Relaxed point defects in HfTi2N2 (Immm)

Each is one defect in a periodic cell, named by the atoms that it adds and removes. Nearby atoms may have rearranged, and its site needn't be the most stable one. Unless it was free, the lattice is the bulk crystal's, which may come from another functional.

One interstitial O atom (Hf15N30OTi30), relaxed in PBEsol with the lattice free:
76
Lattice="0 0 9.5229 -7.7309 -6.1462 -4.7614 7.7309 -6.1462 4.7614" pbc="T T T"
N -6.175 -6.145 -3.19
Ti -4.627 -6.162 -1.81
Ti -7.725 -6.147 -1.808
N -4.631 -8.194 -1.586
N -4.612 -4.103 -1.576
Hf -3.076 -8.194 -0.004
Hf -3.076 -4.245 -0.004
N -4.631 -8.194 1.578
N -1.521 -8.194 1.578
N 1.578 -8.194 1.589
N -4.612 -4.103 1.568
N -1.54 -4.103 1.568
N 1.556 -4.097 1.571
Ti -1.561 -2.048 1.737
Ti -1.525 -10.226 1.802
Ti 1.572 -10.24 1.8
Ti -4.627 -6.162 1.802
Ti -1.525 -6.162 1.802
Ti -7.725 -6.147 1.8
Ti 1.572 -6.147 1.8
Ti 1.55 -2.048 1.782
Ti -3.076 -8.194 2.97
Ti 0.028 -8.194 2.971
Ti 3.14 -8.194 3.016
Ti -3.076 -4.11 2.97
Ti 0.006 -4.094 2.953
Ti 3.104 -4.08 2.951
N 0.023 -10.243 3.182
N -3.076 -6.153 3.186
N -6.175 -6.145 3.182
N 0.023 -6.145 3.182
N 3.119 -6.139 3.186
N 0.001 -2.048 3.164
Hf 1.558 -10.323 4.757
Hf -1.526 -10.247 4.757
O 4.655 -8.194 4.757
Hf -4.627 -6.141 4.757
Hf -1.526 -6.141 4.757
Hf 1.558 -6.065 4.757
Hf 4.655 -5.997 4.757
Hf -1.537 -2.048 4.757
Hf 1.549 -2.048 4.757
N 0.023 -10.243 6.333
N -3.076 -6.153 6.329
N 0.023 -6.145 6.333
N 3.119 -6.139 6.329
N 6.191 -6.139 6.329
N 0.001 -2.048 6.35
Ti -3.076 -8.194 6.545
Ti 0.028 -8.194 6.543
Ti 3.14 -8.194 6.499
Ti -3.076 -4.11 6.545
Ti 0.006 -4.094 6.561
Ti 3.104 -4.08 6.563
Ti -1.525 -10.226 7.713
Ti 1.572 -10.24 7.715
Ti -1.525 -6.162 7.713
Ti 1.572 -6.147 7.715
Ti 4.655 -6.131 7.731
Ti 1.55 -2.048 7.733
Ti -1.561 -2.048 7.777
N -1.521 -8.194 7.937
N 1.578 -8.194 7.926
N 4.655 -8.194 7.91
N -1.54 -4.103 7.947
N 1.556 -4.097 7.943
N 4.655 -4.089 7.947
Hf 0.02 -12.211 9.519
Hf 0.03 -8.194 9.519
Hf 3.116 -8.194 9.519
Hf 0.02 -4.176 9.519
Hf 3.104 -4.101 9.519
N 4.655 -8.194 11.127
N 4.655 -4.089 11.09
Ti 4.655 -6.131 11.306
N 6.191 -6.139 12.708
